Relaxed crystal structures

BaHo2NiO5 (Immm), relaxed in HSE06:
{"group": "Immm", "cell": {"a": 3.751, "b": 5.724, "c": 11.26}, "sites": [["Ba", "2a", 0, 0, 0], ["Ho", "4j", 0.5, 0, 0.2972], ["Ni", "2c", 0.5, 0.5, 0], ["O", "2d", 0.5, 0, 0.5], ["O", "8l", 0, 0.2396, 0.35]]}

Ba2HoCu3O6 (P4/mmm), relaxed in HSE06:
{"group": "P4/mmm", "cell": {"a": 3.842, "c": 11.923}, "sites": [["Ho", "1d", 0.5, 0.5, 0.5], ["Ba", "2h", 0.5, 0.5, 0.1961], ["Cu", "1a", 0, 0, 0], ["Cu", "2g", 0, 0, 0.3642], ["O", "2g", 0, 0, 0.1514], ["O", "4i", 0, 0.5, 0.3813]]}

BaSrTc2O6 (Fm-3m), relaxed in HSE06:
{"group": "Fm-3m", "cell": {"a": 7.97}, "sites": [["Ba", "4a", 0, 0, 0], ["Sr", "4b", 0.5, 0.5, 0.5], ["Tc", "8c", 0.25, 0.25, 0.25], ["O", "24d", 0, 0.25, 0.25]]}

Ba2ReTcO6 (Fm-3m), relaxed in HSE06:
{"group": "Fm-3m", "cell": {"a": 8.049}, "sites": [["Ba", "8c", 0.25, 0.25, 0.25], ["Tc", "4a", 0, 0, 0], ["Re", "4b", 0.5, 0.5, 0.5], ["O", "24e", 0.25, 0, 0]]}

BaCaTc2O6 (R32), relaxed in HSE06:
{"group": "R32", "cell": {"a": 5.602, "c": 13.671}, "sites": [["Ba", "3a", 0, 0, 0], ["Ca", "3b", 0, 0, 0.5], ["Tc", "6c", 0, 0, 0.2501], ["O", "9d", 0.4683, 0, 0], ["O", "9e", 0.5625, 0, 0.5]]}

BaSrTc2O6 (P4/mmm), relaxed in HSE06:
{"group": "P4/mmm", "cell": {"a": 5.636, "c": 3.981}, "sites": [["Ba", "1a", 0, 0, 0], ["Sr", "1c", 0.5, 0.5, 0], ["Tc", "2e", 0, 0.5, 0.5], ["O", "2f", 0, 0.5, 0], ["O", "4k", 0.2547, 0.2547, 0.5]]}

Ba3Tc2O7 (I4/mmm), relaxed in HSE06:
{"group": "I4/mmm", "cell": {"a": 4.028, "c": 21.368}, "sites": [["Ba", "2b", 0, 0, 0.5], ["Ba", "4e", 0, 0, 0.3161], ["Tc", "4e", 0, 0, 0.0955], ["O", "2a", 0, 0, 0], ["O", "8g", 0, 0.5, 0.0954], ["O", "4e", 0, 0, 0.1889]]}

Ba2TcO4 (Pbam), relaxed in HSE06:
{"group": "Pbam", "cell": {"a": 6.432, "b": 10.343, "c": 3.369}, "sites": [["Tc", "2a", 0, 0, 0], ["Ba", "4h", 0.0709, 0.3229, 0.5], ["O", "4h", 0.1839, 0.0494, 0.5], ["O", "4g", 0.3763, 0.323, 0]]}

Ba2TcO4 (C2/m), relaxed in HSE06:
{"group": "C2/m", "cell": {"a": 9.653, "b": 6.512, "c": 8.435, "beta": 90.14}, "sites": [["Ba", "2a", 0, 0, 0], ["Ba", "2c", 0, 0, 0.5], ["Ba", "4i", 0.3228, 0, 0.2116], ["Tc", "4i", 0.3513, 0, 0.7164], ["O", "4i", 0.2618, 0, 0.9153], ["O", "4i", 0.2854, 0, 0.5183], ["O", "8j", 0.0662, 0.2414, 0.246]]}
